Relaxed crystal structures

Ti35W (P-6m2), relaxed in r2SCAN:
{"group": "P-6m2", "cell": {"a": 8.784, "c": 9.288}, "sites": [["Ti", "1a", 0, 0, 0], ["Ti", "1b", 0, 0, 0.5], ["Ti", "1c", "1/3", "2/3", 0], ["Ti", "1d", "1/3", "2/3", 0.5], ["Ti", "1e", "2/3", "1/3", 0], ["Ti", "6l", 0.001, 0.3335, 0], ["Ti", "6m", 0.3352, 0.0029, 0.5], ["Ti", "6n", 0.2225, 0.7775, 0.2513], ["Ti", "6n", 0.557, 0.443, 0.2507], ["Ti", "6n", 0.8898, 0.1102, 0.2495], ["W", "1f", "2/3", "1/3", 0.5]]}

MgTi35 (P-6m2), relaxed in r2SCAN:
{"group": "P-6m2", "cell": {"a": 8.814, "c": 9.299}, "sites": [["Mg", "1a", 0, 0, 0], ["Ti", "1b", 0, 0, 0.5], ["Ti", "1c", "1/3", "2/3", 0], ["Ti", "1d", "1/3", "2/3", 0.5], ["Ti", "1e", "2/3", "1/3", 0], ["Ti", "1f", "2/3", "1/3", 0.5], ["Ti", "6l", 0.0023, 0.3355, 0], ["Ti", "6m", 0.3338, 0.0002, 0.5], ["Ti", "6n", 0.2224, 0.7776, 0.2518], ["Ti", "6n", 0.5553, 0.4447, 0.2503], ["Ti", "6n", 0.8876, 0.1124, 0.2526]]}

MgTi35 (P-6m2), relaxed in LDA:
{"group": "P-6m2", "cell": {"a": 8.603, "c": 9.082}, "sites": [["Mg", "1a", 0, 0, 0], ["Ti", "1b", 0, 0, 0.5], ["Ti", "1c", "1/3", "2/3", 0], ["Ti", "1d", "1/3", "2/3", 0.5], ["Ti", "1e", "2/3", "1/3", 0], ["Ti", "1f", "2/3", "1/3", 0.5], ["Ti", "6l", 0.0021, 0.3357, 0], ["Ti", "6m", 0.3335, 0.0001, 0.5], ["Ti", "6n", 0.2223, 0.7777, 0.2518], ["Ti", "6n", 0.5552, 0.4448, 0.2505], ["Ti", "6n", 0.8874, 0.1126, 0.2528]]}

Ti35Re (P-6m2), relaxed in r2SCAN:
{"group": "P-6m2", "cell": {"a": 8.776, "c": 9.271}, "sites": [["Ti", "1a", 0, 0, 0], ["Ti", "1b", 0, 0, 0.5], ["Ti", "1c", "1/3", "2/3", 0], ["Ti", "1d", "1/3", "2/3", 0.5], ["Ti", "1e", "2/3", "1/3", 0], ["Ti", "6l", 0.0002, 0.3321, 0], ["Ti", "6m", 0.3382, 0.001, 0.5], ["Ti", "6n", 0.1107, 0.8893, 0.2523], ["Ti", "6n", 0.4429, 0.5571, 0.2486], ["Ti", "6n", 0.7753, 0.2247, 0.2531], ["Re", "1f", "2/3", "1/3", 0.5]]}

Ti35Sn (P-6m2), relaxed in r2SCAN:
{"group": "P-6m2", "cell": {"a": 8.812, "c": 9.313}, "sites": [["Ti", "1a", 0, 0, 0], ["Ti", "1b", 0, 0, 0.5], ["Ti", "1c", "1/3", "2/3", 0], ["Ti", "1d", "1/3", "2/3", 0.5], ["Ti", "1e", "2/3", "1/3", 0], ["Ti", "6l", 0.0003, 0.3331, 0], ["Ti", "6m", 0.0015, 0.3355, 0.5], ["Ti", "6n", 0.1116, 0.8884, 0.2498], ["Ti", "6n", 0.4426, 0.5574, 0.2476], ["Ti", "6n", 0.7783, 0.2217, 0.2464], ["Sn", "1f", "2/3", "1/3", 0.5]]}

Ti35V (P-6m2), relaxed in r2SCAN:
{"group": "P-6m2", "cell": {"a": 8.791, "c": 9.271}, "sites": [["Ti", "1a", 0, 0, 0], ["Ti", "1b", 0, 0, 0.5], ["Ti", "1c", "1/3", "2/3", 0], ["Ti", "1d", "1/3", "2/3", 0.5], ["Ti", "1e", "2/3", "1/3", 0], ["Ti", "6l", 0.0005, 0.3339, 0], ["Ti", "6m", 0.3339, 0.0023, 0.5], ["Ti", "6n", 0.2224, 0.7776, 0.2511], ["Ti", "6n", 0.5568, 0.4432, 0.2513], ["Ti", "6n", 0.8894, 0.1106, 0.2493], ["V", "1f", "2/3", "1/3", 0.5]]}

Ti35Nb (P-6m2), relaxed in r2SCAN:
{"group": "P-6m2", "cell": {"a": 8.806, "c": 9.295}, "sites": [["Ti", "1a", 0, 0, 0], ["Ti", "1b", 0, 0, 0.5], ["Ti", "1c", "1/3", "2/3", 0], ["Ti", "1d", "1/3", "2/3", 0.5], ["Ti", "1e", "2/3", "1/3", 0], ["Ti", "6l", 0.0004, 0.3327, 0], ["Ti", "6m", 0.0013, 0.3341, 0.5], ["Ti", "6n", 0.2223, 0.7777, 0.2499], ["Ti", "6n", 0.5553, 0.4447, 0.2481], ["Ti", "6n", 0.889, 0.111, 0.2503], ["Nb", "1f", "2/3", "1/3", 0.5]]}

Ti35Ta (P-6m2), relaxed in r2SCAN:
{"group": "P-6m2", "cell": {"a": 8.806, "c": 9.291}, "sites": [["Ti", "1a", 0, 0, 0], ["Ti", "1b", 0, 0, 0.5], ["Ti", "1c", "1/3", "2/3", 0], ["Ti", "1d", "1/3", "2/3", 0.5], ["Ti", "1e", "2/3", "1/3", 0], ["Ti", "6l", 0.0003, 0.3328, 0], ["Ti", "6m", 0.0007, 0.3342, 0.5], ["Ti", "6n", 0.2223, 0.7777, 0.25], ["Ti", "6n", 0.5555, 0.4445, 0.2488], ["Ti", "6n", 0.8891, 0.1109, 0.2503], ["Ta", "1f", "2/3", "1/3", 0.5]]}
